Relaxed structures from a DFT study of Ge on Ga's site next to a vacancy of N in GaN (P63mc)

They can include metastable forms and reference structures, such as a clean host or a free molecule. Learned potentials proposed many of the starting structures, and made any amorphous part.

A periodic cell (Ga149GeN149, charge +2), relaxed in DD-r2SCAN (18.4% exact exchange):
299
Lattice="15.8551 0 0 -7.9275 13.7309 0 0 0 15.4707" pbc="T T T"
Ga 3.167 1.848 0.01
Ga 6.333 1.832 -0.001
Ga 9.49 1.838 0.004
Ga -1.59 4.587 0.012
Ga 1.598 4.566 0.01
Ga 4.76 4.579 0
Ga 7.921 4.579 -0.001
Ga 11.077 4.6 0.005
Ga -3.168 7.327 0
Ga 0.001 7.326 0.002
Ga 3.167 7.315 -0.001
Ga 6.34 7.318 -0.001
Ga 9.512 7.323 -0.001
Ga 4.751 10.047 0.004
Ga 7.936 10.04 0.005
Ga -4.752 10.07 0
Ga -1.585 10.07 -0.001
Ga 1.581 10.069 0.001
Ga -6.336 12.808 0.012
Ga -3.169 12.816 0.002
Ga -0.003 12.813 0.001
Ga 3.162 12.811 0.016
Ga 12.567 1.919 0.063
Ga 6.359 12.671 0.063
N -0.011 1.825 1.872
N 3.165 1.832 1.942
N 6.34 1.831 1.94
N 9.516 1.83 1.942
N -1.586 4.575 1.944
N 1.583 4.572 1.942
N 4.754 4.576 1.941
N 7.927 4.576 1.942
N 11.1 4.575 1.943
N -3.171 7.322 1.941
N 0 7.322 1.942
N 3.169 7.322 1.94
N 6.341 7.324 1.942
N 9.512 7.323 1.941
N -4.758 10.071 1.941
N -1.586 10.07 1.942
N 1.586 10.07 1.943
N 4.757 10.074 1.942
N 7.926 10.072 1.943
N -6.344 12.816 1.944
N -3.172 12.816 1.942
N 0 12.816 1.943
N 3.172 12.816 1.949
N 12.688 1.831 1.951
N 6.343 12.82 1.951
Ga 1.598 0.909 2.575
Ga 4.759 0.914 2.58
Ga 7.922 0.914 2.581
Ga 11.08 0.906 2.599
Ga 14.265 0.913 2.595
Ga 0 3.677 2.575
Ga 3.176 3.665 2.585
Ga 6.341 3.662 2.579
Ga 9.508 3.664 2.584
Ga 12.682 3.683 2.6
Ga -1.585 6.418 2.583
Ga 1.585 6.412 2.58
Ga 4.756 6.408 2.579
Ga 7.926 6.407 2.579
Ga 11.097 6.413 2.582
Ga 6.341 9.149 2.584
Ga -3.17 9.155 2.579
Ga -0.002 9.155 2.58
Ga 3.166 9.15 2.581
Ga 9.517 9.151 2.582
Ga -4.748 11.896 2.583
Ga -1.586 11.899 2.58
Ga 1.577 11.895 2.584
Ga 4.738 11.89 2.599
Ga 7.945 11.888 2.6
N 1.576 0.919 4.51
N 4.753 0.916 4.52
N 7.927 0.916 4.521
N 11.1 0.916 4.53
N 14.272 0.917 4.519
N -0.002 3.652 4.51
N 3.17 3.661 4.522
N 6.341 3.661 4.521
N 9.513 3.661 4.523
N 12.683 3.66 4.529
N -1.586 6.406 4.522
N 1.584 6.406 4.52
N 4.755 6.408 4.521
N 7.927 6.408 4.521
N 11.098 6.407 4.522
N -3.172 9.154 4.521
N 0 9.154 4.522
N 3.171 9.154 4.521
N 6.341 9.155 4.523
N 9.512 9.155 4.522
N -4.758 11.902 4.522
N -1.586 11.901 4.522
N 1.586 11.901 4.524
N 4.758 11.902 4.53
N 7.926 11.901 4.529
Ga 0.001 1.832 5.167
Ga 3.172 1.833 5.154
Ga 6.34 1.832 5.157
Ga 9.507 1.833 5.162
Ga 12.681 1.833 5.167
Ga -1.584 4.58 5.158
Ga 1.587 4.578 5.154
Ga 4.758 4.578 5.158
Ga 7.925 4.578 5.157
Ga 11.093 4.581 5.162
Ga -3.172 7.325 5.158
Ga 0 7.325 5.158
Ga 3.171 7.322 5.157
Ga 6.341 7.321 5.157
Ga 9.511 7.323 5.157
Ga -4.756 10.068 5.158
Ga -1.586 10.07 5.157
Ga 1.584 10.068 5.158
Ga 4.755 10.063 5.162
Ga 7.927 10.063 5.162
Ga -6.339 12.816 5.158
Ga -3.17 12.816 5.158
Ga -0.003 12.816 5.158
Ga 3.166 12.813 5.165
Ga 6.342 12.813 5.167
N -0.001 1.831 7.109
N 3.17 1.831 7.097
N 6.341 1.831 7.101
N 9.512 1.831 7.104
N 12.685 1.83 7.11
N -1.585 4.577 7.1
N 1.584 4.576 7.097
N 4.755 4.577 7.101
N 7.927 4.577 7.101
N 11.098 4.577 7.104
N -3.171 7.323 7.101
N 0 7.323 7.101
N 3.17 7.323 7.101
N 6.341 7.323 7.101
N 9.512 7.323 7.101
N -4.757 10.07 7.101
N -1.586 10.07 7.1
N 1.586 10.069 7.102
N 4.756 10.069 7.104
N 7.927 10.069 7.104
N -6.342 12.817 7.1
N -3.172 12.816 7.101
N 0 12.816 7.102
N 3.17 12.816 7.107
N 6.342 12.817 7.11
Ga 1.593 0.914 7.729
Ga 4.757 0.915 7.733
Ga 7.924 0.915 7.735
Ga 11.092 0.915 7.733
Ga 14.269 0.915 7.736
Ga 0.001 3.669 7.729
Ga 3.171 3.662 7.733
Ga 6.341 3.662 7.734
Ga 9.51 3.663 7.735
Ga 12.683 3.668 7.731
Ga -1.586 6.412 7.733
Ga 1.585 6.409 7.733
Ga 4.756 6.408 7.734
Ga 7.926 6.408 7.733
Ga 11.098 6.411 7.734
Ga -3.17 9.155 7.733
Ga -0.001 9.155 7.733
Ga 3.168 9.152 7.735
Ga 6.341 9.151 7.735
Ga 9.515 9.152 7.734
Ga -4.753 11.899 7.733
Ga -1.586 11.899 7.733
Ga 1.581 11.898 7.735
Ga 4.752 11.895 7.733
Ga 7.932 11.896 7.731
N 1.592 0.913 9.679
N 4.756 0.916 9.68
N 7.926 0.915 9.681
N 11.095 0.915 9.684
N 14.27 0.916 9.702
N 0.001 3.669 9.679
N 3.169 3.661 9.682
N 6.341 3.661 9.68
N 9.512 3.662 9.682
N 12.684 3.667 9.683
N -1.586 6.408 9.68
N 1.585 6.407 9.68
N 4.755 6.408 9.68
N 7.927 6.408 9.679
N 11.099 6.409 9.68
N -3.171 9.155 9.679
N 0 9.154 9.679
N 3.17 9.154 9.681
N 6.341 9.154 9.682
N 9.514 9.154 9.68
N -4.756 11.901 9.68
N -1.586 11.9 9.679
N 1.585 11.9 9.681
N 4.754 11.898 9.684
N 7.932 11.898 9.683
Ga 0.02 1.843 10.269
Ga 3.178 1.833 10.311
Ga 6.341 1.832 10.31
Ga 9.504 1.834 10.311
Ga 12.667 1.842 10.281
Ga -1.585 4.585 10.308
Ga 1.59 4.583 10.311
Ga 4.758 4.578 10.309
Ga 7.924 4.579 10.31
Ga 11.091 4.584 10.308
Ga -3.172 7.326 10.309
Ga 0.001 7.326 10.309
Ga 3.171 7.322 10.31
Ga 6.341 7.32 10.31
Ga 9.511 7.323 10.309
Ga -4.754 10.068 10.309
Ga -1.585 10.07 10.31
Ga 1.583 10.068 10.311
Ga 4.754 10.061 10.311
Ga 7.929 10.06 10.308
Ga -6.335 12.813 10.308
Ga -3.168 12.815 10.309
Ga -0.003 12.815 10.311
Ga 3.164 12.812 10.309
Ga 6.343 12.796 10.281
N 0.013 1.839 12.249
N 3.164 1.829 12.266
N 6.34 1.831 12.259
N 9.516 1.831 12.262
N 12.682 1.836 12.272
N -1.582 4.575 12.264
N 1.58 4.573 12.266
N 4.754 4.576 12.257
N 7.927 4.577 12.258
N 11.098 4.577 12.259
N -3.17 7.323 12.257
N 0.001 7.323 12.257
N 3.169 7.322 12.259
N 6.341 7.323 12.258
N 9.512 7.323 12.256
N -4.757 10.071 12.257
N -1.585 10.07 12.257
N 1.586 10.071 12.258
N 4.758 10.073 12.262
N 7.927 10.07 12.259
N -6.343 12.82 12.264
N -3.171 12.817 12.257
N 0.001 12.816 12.258
N 3.173 12.817 12.261
N 6.346 12.812 12.272
Ga 14.28 0.922 12.65
Ga 1.594 0.912 12.88
Ga 4.758 0.914 12.888
Ga 7.923 0.914 12.886
Ga 11.086 0.909 12.883
Ga 0 3.671 12.88
Ga 3.175 3.664 12.888
Ga 6.341 3.662 12.888
Ga 9.508 3.665 12.888
Ga 12.681 3.682 12.881
Ga -1.584 6.417 12.887
Ga 1.584 6.411 12.888
Ga 4.756 6.407 12.888
Ga 7.926 6.408 12.889
Ga 11.097 6.414 12.885
Ga 6.342 9.149 12.888
Ga -3.169 9.156 12.888
Ga -0.001 9.156 12.888
Ga 3.167 9.151 12.886
Ga 9.517 9.151 12.885
Ga -4.748 11.897 12.887
Ga -1.585 11.899 12.888
Ga 1.579 11.897 12.889
Ga 4.744 11.894 12.883
Ga 7.943 11.888 12.881
N 4.733 0.916 14.836
N 7.926 0.914 14.834
N 11.124 0.913 14.835
N 3.167 3.66 14.834
N 6.339 3.66 14.834
N 9.516 3.66 14.836
N 12.69 3.666 14.832
N -1.58 6.395 14.834
N 1.574 6.387 14.836
N 4.753 6.407 14.834
N 7.928 6.408 14.835
N 11.102 6.411 14.832
N -3.17 9.155 14.834
N 0 9.153 14.834
N 3.168 9.154 14.834
N 6.342 9.158 14.836
N 9.517 9.156 14.832
N -4.765 11.912 14.834
N -1.587 11.902 14.834
N 1.592 11.904 14.836
N 4.767 11.924 14.835
N 7.934 11.904 14.832
N 1.507 0.946 14.856
N -0.014 3.579 14.856
Ge -0.109 1.768 15.438

A periodic cell (Ga149GeN149, charge +1, net moment 1 μB), relaxed in DD-r2SCAN (18.4% exact exchange):
299
Lattice="15.8551 0 0 -7.9275 13.7309 0 0 0 15.4707" pbc="T T T"
Ge -0.001 1.831 0.013
Ga -0.001 7.322 -0.001
Ga -1.586 10.07 -0.001
Ga 1.585 10.07 -0.001
Ga -3.172 12.816 -0.001
Ga -0.001 12.815 -0.001
Ga 3.171 12.816 -0.001
N 3.124 1.828 1.943
N 6.33 1.83 1.943
N 9.524 1.83 1.943
N 12.73 1.828 1.943
N -1.561 4.538 1.943
N 1.559 4.538 1.943
N 4.748 4.572 1.943
N 7.927 4.575 1.943
N 11.106 4.572 1.943
N -3.165 7.314 1.943
N -0.001 7.316 1.943
N 3.164 7.314 1.943
N 6.34 7.324 1.943
N 9.514 7.324 1.943
N -4.762 10.08 1.943
N -1.587 10.069 1.943
N 1.585 10.069 1.943
N 4.761 10.08 1.943
N 7.927 10.079 1.943
N -3.178 12.819 1.943
N -0.001 12.816 1.943
N 3.177 12.819 1.943
N -6.364 12.857 1.943
N 6.363 12.857 1.943
Ga 1.556 0.932 2.633
Ga 4.745 0.914 2.58
Ga 7.927 0.916 2.576
Ga 11.109 0.914 2.58
Ga 14.298 0.932 2.633
Ga -0.001 3.629 2.633
Ga 3.169 3.661 2.585
Ga 6.34 3.662 2.578
Ga 9.513 3.662 2.578
Ga 12.685 3.661 2.585
Ga -1.579 6.399 2.58
Ga 1.578 6.399 2.58
Ga 4.756 6.407 2.578
Ga 7.927 6.408 2.577
Ga 11.098 6.407 2.578
Ga -3.172 9.154 2.576
Ga -0.001 9.153 2.578
Ga 3.17 9.154 2.576
Ga 6.342 9.155 2.578
Ga 9.511 9.155 2.578
Ga -4.761 11.911 2.58
Ga -1.587 11.901 2.578
Ga 1.585 11.901 2.578
Ga 4.76 11.911 2.58
Ga 7.927 11.902 2.585
N 4.752 0.918 4.52
N 7.927 0.916 4.519
N 11.102 0.918 4.52
N 3.17 3.662 4.525
N 6.341 3.662 4.521
N 9.513 3.662 4.521
N 12.684 3.662 4.525
N -1.586 6.403 4.52
N 1.584 6.403 4.52
N 4.756 6.408 4.521
N 7.927 6.408 4.521
N 11.098 6.408 4.521
N -3.172 9.154 4.519
N -0.001 9.152 4.521
N 3.171 9.154 4.519
N 6.341 9.154 4.521
N 9.512 9.154 4.521
N -4.761 11.903 4.52
N -1.588 11.901 4.521
N 1.586 11.901 4.521
N 4.76 11.903 4.52
N 7.927 11.9 4.525
N 1.584 0.916 4.559
N 14.269 0.916 4.559
N -0.001 3.661 4.559
Ga -0.001 1.831 5.192
Ga 3.18 1.837 5.172
Ga 6.343 1.831 5.155
Ga 9.511 1.831 5.155
Ga 12.673 1.837 5.172
Ga -1.597 4.583 5.172
Ga 1.595 4.583 5.172
Ga 4.76 4.58 5.158
Ga 7.927 4.578 5.156
Ga 11.094 4.58 5.158
Ga -3.173 7.324 5.155
Ga -0.001 7.323 5.157
Ga 3.172 7.324 5.155
Ga 6.342 7.323 5.156
Ga 9.512 7.323 5.156
Ga -4.757 10.068 5.155
Ga -1.586 10.069 5.156
Ga 1.585 10.069 5.156
Ga 4.756 10.068 5.155
Ga 7.927 10.064 5.158
Ga -6.343 12.804 5.172
Ga -3.172 12.816 5.157
Ga -0.001 12.816 5.156
Ga 3.17 12.816 5.157
Ga 6.342 12.804 5.172
N -0.001 1.831 7.124
N 3.173 1.832 7.11
N 6.342 1.831 7.099
N 9.512 1.831 7.099
N 12.68 1.832 7.11
N -1.589 4.579 7.11
N 1.588 4.579 7.11
N 4.757 4.578 7.101
N 7.927 4.577 7.1
N 11.097 4.578 7.101
N -3.172 7.324 7.099
N -0.001 7.323 7.1
N 3.17 7.324 7.099
N 6.341 7.323 7.1
N 9.512 7.323 7.1
N -4.757 10.069 7.099
N -1.586 10.069 7.1
N 1.585 10.069 7.1
N 4.756 10.069 7.099
N 7.927 10.068 7.101
N -6.343 12.812 7.11
N -3.172 12.816 7.1
N -0.001 12.816 7.1
N 3.171 12.816 7.1
N 6.341 12.812 7.11
Ga 1.59 0.912 7.74
Ga 4.761 0.914 7.737
Ga 7.927 0.915 7.734
Ga 11.093 0.914 7.737
Ga 14.263 0.912 7.74
Ga -0.001 3.668 7.74
Ga 3.175 3.664 7.74
Ga 6.343 3.661 7.735
Ga 9.511 3.661 7.735
Ga 12.679 3.664 7.74
Ga -1.587 6.413 7.737
Ga 1.586 6.413 7.737
Ga 4.756 6.409 7.735
Ga 7.927 6.408 7.734
Ga 11.097 6.409 7.735
Ga -3.171 9.154 7.734
Ga -0.001 9.155 7.734
Ga 3.17 9.154 7.734
Ga 6.34 9.153 7.735
Ga 9.513 9.153 7.735
Ga -4.753 11.897 7.737
Ga -1.585 11.9 7.734
Ga 1.584 11.9 7.734
Ga 4.752 11.897 7.737
Ga 7.927 11.895 7.74
N 1.59 0.913 9.681
N 4.759 0.914 9.681
N 7.927 0.915 9.68
N 11.095 0.914 9.681
N 14.264 0.913 9.681
N -0.001 3.667 9.681
N 3.173 3.663 9.682
N 6.342 3.661 9.68
N 9.512 3.661 9.68
N 12.681 3.663 9.682
N -1.586 6.411 9.681
N 1.585 6.411 9.681
N 4.756 6.408 9.68
N 7.927 6.408 9.679
N 11.098 6.408 9.68
N -3.172 9.154 9.68
N -0.001 9.154 9.679
N 3.17 9.154 9.68
N 6.341 9.154 9.68
N 9.513 9.154 9.68
N -4.755 11.898 9.681
N -1.586 11.9 9.679
N 1.584 11.9 9.679
N 4.753 11.898 9.681
N 7.927 11.897 9.682
Ga -0.001 1.831 10.287
Ga 3.176 1.832 10.307
Ga 6.343 1.831 10.314
Ga 9.51 1.831 10.314
Ga 12.677 1.832 10.307
Ga -1.59 4.582 10.307
Ga 1.589 4.582 10.307
Ga 4.759 4.579 10.313
Ga 7.927 4.578 10.312
Ga 11.094 4.579 10.313
Ga -3.173 7.325 10.314
Ga -0.001 7.326 10.313
Ga 3.172 7.325 10.314
Ga 6.342 7.323 10.312
Ga 9.512 7.323 10.312
Ga -4.756 10.068 10.314
Ga -1.586 10.07 10.313
Ga 1.585 10.07 10.313
Ga 4.755 10.068 10.314
Ga 7.927 10.065 10.313
Ga -6.341 12.81 10.307
Ga -3.169 12.814 10.313
Ga -0.001 12.815 10.313
Ga 3.168 12.814 10.313
Ga 6.339 12.81 10.307
N -0.001 1.831 12.23
N 3.172 1.833 12.255
N 6.341 1.83 12.261
N 9.513 1.83 12.261
N 12.682 1.833 12.255
N -1.589 4.578 12.255
N 1.588 4.578 12.255
N 4.757 4.578 12.259
N 7.927 4.577 12.258
N 11.097 4.578 12.259
N -3.171 7.323 12.261
N -0.001 7.322 12.26
N 3.17 7.323 12.261
N 6.341 7.323 12.258
N 9.512 7.323 12.258
N -4.757 10.07 12.261
N -1.586 10.069 12.259
N 1.585 10.069 12.259
N 4.756 10.07 12.261
N 7.927 10.068 12.259
N -6.344 12.813 12.255
N -3.172 12.816 12.26
N -0.001 12.816 12.259
N 3.171 12.816 12.26
N 6.342 12.813 12.255
Ga 1.582 0.917 12.842
Ga 14.272 0.917 12.842
Ga -0.001 3.659 12.842
Ga 4.756 0.915 12.889
Ga 7.927 0.915 12.891
Ga 11.097 0.915 12.889
Ga 3.174 3.664 12.885
Ga 6.343 3.662 12.891
Ga 9.511 3.662 12.89
Ga 12.68 3.664 12.885
Ga -1.586 6.409 12.889
Ga 1.585 6.409 12.889
Ga 4.757 6.409 12.891
Ga 7.927 6.408 12.89
Ga 11.097 6.409 12.89
Ga -3.171 9.154 12.891
Ga -0.001 9.155 12.89
Ga 3.17 9.154 12.891
Ga 6.341 9.153 12.891
Ga 9.513 9.153 12.89
Ga -4.756 11.9 12.889
Ga -1.585 11.9 12.89
Ga 1.584 11.9 12.89
Ga 4.755 11.9 12.889
Ga 7.927 11.896 12.885
N 1.545 0.939 14.803
N 4.74 0.918 14.839
N 7.927 0.916 14.839
N 11.114 0.918 14.839
N 14.309 0.939 14.803
N -0.001 3.615 14.803
N 3.167 3.66 14.835
N 6.34 3.661 14.837
N 9.514 3.661 14.837
N 12.687 3.66 14.835
N -1.58 6.393 14.839
N 1.579 6.393 14.839
N 4.754 6.407 14.837
N 7.927 6.408 14.836
N 11.099 6.407 14.837
N -3.172 9.154 14.839
N -0.001 9.151 14.837
N 3.171 9.154 14.839
N 6.342 9.156 14.837
N 9.512 9.156 14.837
N -4.767 11.913 14.839
N -1.589 11.902 14.837
N 1.587 11.902 14.837
N 4.766 11.913 14.839
N 7.927 11.904 14.835
Ga 3.164 1.837 15.466
Ga 6.338 1.832 15.468
Ga 9.516 1.832 15.468
Ga 12.69 1.837 15.466
Ga -1.588 4.568 15.466
Ga 1.587 4.568 15.466
Ga 4.758 4.578 15.468
Ga 7.927 4.577 15.469
Ga 11.096 4.578 15.468
Ga -3.171 7.32 15.468
Ga 3.169 7.32 15.468
Ga 6.341 7.323 15.469
Ga 9.512 7.323 15.469
Ga -4.759 10.072 15.468
Ga 4.758 10.072 15.468
Ga 7.927 10.067 15.468
Ga -6.352 12.818 15.466
Ga 6.35 12.818 15.466

A periodic cell (Ga149GeN149), relaxed in DD-r2SCAN (18.4% exact exchange):
299
Lattice="15.8551 0 0 -7.9275 13.7309 0 0 0 15.4707" pbc="T T T"
Ge -0.002 1.831 0.039
Ga 6.333 1.831 0
Ga 9.52 1.831 0
Ga 7.927 4.576 -0.001
Ga -3.168 7.316 0
Ga -0.001 7.316 -0.001
Ga 3.166 7.316 0
Ga 6.341 7.324 -0.001
Ga 9.513 7.324 -0.001
Ga -4.761 10.076 0
Ga -1.587 10.069 0
Ga 1.585 10.069 0
Ga 4.76 10.076 0
Ga -3.178 12.819 -0.001
Ga -0.001 12.816 0
Ga 3.176 12.819 -0.001
N 3.093 1.822 1.946
N 6.323 1.828 1.946
N 9.531 1.828 1.946
N 12.761 1.822 1.946
N -1.54 4.514 1.946
N 1.539 4.514 1.946
N 4.743 4.57 1.944
N 7.927 4.574 1.944
N 11.111 4.57 1.944
N -3.159 7.309 1.946
N -0.001 7.312 1.943
N 3.158 7.309 1.946
N 6.339 7.325 1.944
N 9.515 7.325 1.944
N -4.764 10.087 1.946
N -1.586 10.069 1.944
N 1.585 10.069 1.944
N 4.762 10.087 1.946
N 7.927 10.084 1.944
N -3.181 12.821 1.943
N -0.001 12.816 1.944
N 3.18 12.821 1.943
N -6.374 12.887 1.946
N 6.372 12.887 1.946
Ga 4.718 0.918 2.576
Ga 7.927 0.917 2.574
Ga 11.135 0.918 2.576
Ga 3.154 3.652 2.579
Ga 6.336 3.661 2.576
Ga 9.518 3.661 2.576
Ga 12.7 3.652 2.579
Ga -1.57 6.374 2.576
Ga 1.569 6.374 2.576
Ga 4.752 6.404 2.576
Ga 7.927 6.408 2.577
Ga 11.102 6.404 2.576
Ga -0.001 9.148 2.576
Ga -3.173 9.153 2.574
Ga 3.171 9.153 2.574
Ga 6.343 9.159 2.576
Ga 9.511 9.159 2.576
Ga -4.778 11.931 2.576
Ga -1.591 11.903 2.576
Ga 1.59 11.903 2.576
Ga 4.777 11.931 2.576
Ga 7.927 11.919 2.579
Ga 1.461 0.987 2.662
Ga 14.393 0.987 2.661
Ga 0 3.519 2.661
N 4.753 0.918 4.519
N 7.927 0.916 4.518
N 11.101 0.918 4.519
N 3.17 3.662 4.526
N 6.342 3.662 4.52
N 9.512 3.662 4.52
N 12.684 3.662 4.526
N -1.587 6.403 4.519
N 1.586 6.403 4.519
N 4.756 6.408 4.52
N 7.927 6.408 4.521
N 11.097 6.408 4.52
N -3.172 9.154 4.518
N -0.001 9.152 4.521
N 3.171 9.154 4.518
N 6.342 9.154 4.52
N 9.512 9.154 4.52
N -4.761 11.902 4.52
N -1.588 11.901 4.521
N 1.587 11.901 4.521
N 4.76 11.902 4.519
N 7.927 11.9 4.526
N 1.595 0.91 4.604
N 14.259 0.91 4.603
N -0.001 3.673 4.603
Ga -0.001 1.831 5.205
Ga 3.18 1.835 5.178
Ga 6.342 1.831 5.151
Ga 9.512 1.831 5.151
Ga 12.674 1.835 5.177
Ga -1.594 4.583 5.177
Ga 1.593 4.583 5.177
Ga 4.757 4.578 5.154
Ga 7.927 4.577 5.155
Ga 11.097 4.578 5.154
Ga -3.171 7.323 5.151
Ga -0.001 7.32 5.153
Ga 3.17 7.323 5.151
Ga 6.341 7.323 5.155
Ga 9.512 7.323 5.155
Ga -4.757 10.069 5.151
Ga -1.586 10.069 5.153
Ga 1.585 10.069 5.153
Ga 4.756 10.069 5.151
Ga 7.927 10.068 5.154
Ga -6.342 12.805 5.178
Ga -3.174 12.817 5.153
Ga -0.001 12.816 5.153
Ga 3.173 12.817 5.153
Ga 6.341 12.805 5.177
N -0.001 1.831 7.14
N 3.18 1.835 7.117
N 6.344 1.831 7.097
N 9.51 1.831 7.097
N 12.674 1.835 7.117
N -1.595 4.583 7.117
N 1.593 4.583 7.117
N 4.76 4.58 7.099
N 7.927 4.577 7.1
N 11.094 4.58 7.099
N -3.173 7.325 7.097
N -0.001 7.324 7.098
N 3.172 7.325 7.097
N 6.342 7.323 7.1
N 9.512 7.323 7.1
N -4.756 10.067 7.097
N -1.586 10.069 7.099
N 1.585 10.069 7.099
N 4.755 10.067 7.097
N 7.927 10.064 7.099
N -6.341 12.805 7.117
N -3.171 12.815 7.098
N -0.001 12.816 7.099
N 3.169 12.815 7.098
N 6.34 12.805 7.117
Ga 1.593 0.911 7.735
Ga 4.763 0.913 7.737
Ga 7.927 0.916 7.733
Ga 11.091 0.913 7.737
Ga 14.261 0.911 7.735
Ga -0.001 3.671 7.735
Ga 3.178 3.666 7.739
Ga 6.343 3.661 7.734
Ga 9.511 3.661 7.734
Ga 12.676 3.666 7.739
Ga -1.588 6.415 7.737
Ga 1.587 6.415 7.737
Ga 4.756 6.409 7.734
Ga 7.927 6.408 7.734
Ga 11.098 6.409 7.734
Ga -3.172 9.154 7.733
Ga -0.001 9.155 7.734
Ga 3.171 9.154 7.733
Ga 6.34 9.153 7.734
Ga 9.513 9.153 7.734
Ga -4.752 11.895 7.737
Ga -1.585 11.9 7.734
Ga 1.584 11.9 7.734
Ga 4.75 11.895 7.737
Ga 7.927 11.891 7.739
N 1.594 0.91 9.675
N 4.764 0.912 9.679
N 7.927 0.915 9.68
N 11.09 0.912 9.678
N 14.26 0.91 9.675
N -0.001 3.672 9.675
N 3.177 3.666 9.677
N 6.343 3.661 9.68
N 9.511 3.661 9.68
N 12.676 3.666 9.677
N -1.587 6.417 9.679
N 1.586 6.417 9.679
N 4.756 6.409 9.68
N 7.927 6.408 9.68
N 11.098 6.409 9.68
N -3.171 9.154 9.68
N -0.001 9.155 9.68
N 3.17 9.154 9.68
N 6.34 9.153 9.68
N 9.514 9.153 9.68
N -4.75 11.895 9.679
N -1.585 11.9 9.68
N 1.584 11.9 9.68
N 4.749 11.895 9.678
N 7.927 11.892 9.677
Ga -0.001 1.831 10.273
Ga 3.179 1.833 10.299
Ga 6.343 1.831 10.316
Ga 9.51 1.831 10.316
Ga 12.675 1.833 10.299
Ga -1.592 4.583 10.299
Ga 1.591 4.583 10.299
Ga 4.759 4.579 10.315
Ga 7.927 4.577 10.314
Ga 11.095 4.579 10.315
Ga -3.172 7.325 10.316
Ga -0.001 7.326 10.316
Ga 3.171 7.325 10.316
Ga 6.341 7.323 10.314
Ga 9.512 7.323 10.314
Ga -4.756 10.068 10.316
Ga -1.586 10.069 10.314
Ga 1.585 10.069 10.314
Ga 4.755 10.068 10.316
Ga 7.927 10.066 10.315
Ga -6.341 12.807 10.299
Ga -3.17 12.814 10.316
Ga -0.001 12.816 10.314
Ga 3.168 12.814 10.315
Ga 6.339 12.807 10.299
N -0.001 1.831 12.204
N 3.179 1.837 12.237
N 12.674 1.837 12.237
N -1.596 4.582 12.237
N 1.595 4.582 12.237
N -6.344 12.805 12.237
N 6.342 12.804 12.237
N 6.341 1.83 12.262
N 9.512 1.83 12.262
N 4.758 4.578 12.26
N 7.927 4.577 12.259
N 11.096 4.578 12.26
N -3.171 7.324 12.262
N -0.001 7.322 12.262
N 3.17 7.324 12.262
N 6.341 7.323 12.259
N 9.513 7.323 12.259
N -4.756 10.07 12.262
N -1.586 10.069 12.26
N 1.585 10.069 12.26
N 4.755 10.07 12.262
N 7.927 10.067 12.26
N -3.173 12.816 12.262
N -0.001 12.816 12.26
N 3.172 12.816 12.262
Ga 1.584 0.916 12.824
Ga 14.269 0.916 12.823
Ga -0.001 3.661 12.823
Ga 4.751 0.918 12.892
Ga 7.927 0.916 12.895
Ga 11.103 0.918 12.892
Ga 3.169 3.661 12.884
Ga 6.341 3.662 12.893
Ga 9.512 3.662 12.893
Ga 12.684 3.661 12.884
Ga -1.586 6.402 12.892
Ga 1.585 6.402 12.892
Ga 4.756 6.408 12.893
Ga 7.927 6.408 12.892
Ga 11.098 6.408 12.893
Ga -3.172 9.154 12.896
Ga -0.001 9.153 12.893
Ga 3.171 9.154 12.895
Ga 6.341 9.154 12.893
Ga 9.512 9.154 12.893
Ga -4.762 11.903 12.892
Ga -1.587 11.901 12.893
Ga 1.586 11.901 12.893
Ga 4.76 11.903 12.892
Ga 7.927 11.901 12.884
N 1.568 0.925 14.745
N 14.285 0.925 14.744
N -0.001 3.643 14.744
N 4.74 0.921 14.841
N 7.927 0.918 14.842
N 11.114 0.921 14.841
N 3.164 3.658 14.832
N 6.339 3.662 14.839
N 9.515 3.662 14.839
N 12.69 3.658 14.832
N -1.583 6.391 14.841
N 1.582 6.391 14.841
N 4.755 6.406 14.839
N 7.927 6.408 14.838
N 11.099 6.406 14.839
N -3.174 9.153 14.842
N -0.001 9.15 14.839
N 3.172 9.153 14.842
N 6.342 9.156 14.839
N 9.511 9.156 14.839
N -4.77 11.911 14.841
N -1.589 11.902 14.839
N 1.588 11.902 14.839
N 4.768 11.911 14.841
N 7.927 11.908 14.832
Ga 3.138 1.827 15.462
Ga 12.716 1.827 15.462
Ga -1.567 4.551 15.462
Ga 1.565 4.551 15.462
Ga 4.749 4.573 15.468
Ga 11.105 4.573 15.468
Ga 7.927 10.078 15.468
Ga -6.356 12.846 15.462
Ga 6.354 12.846 15.462
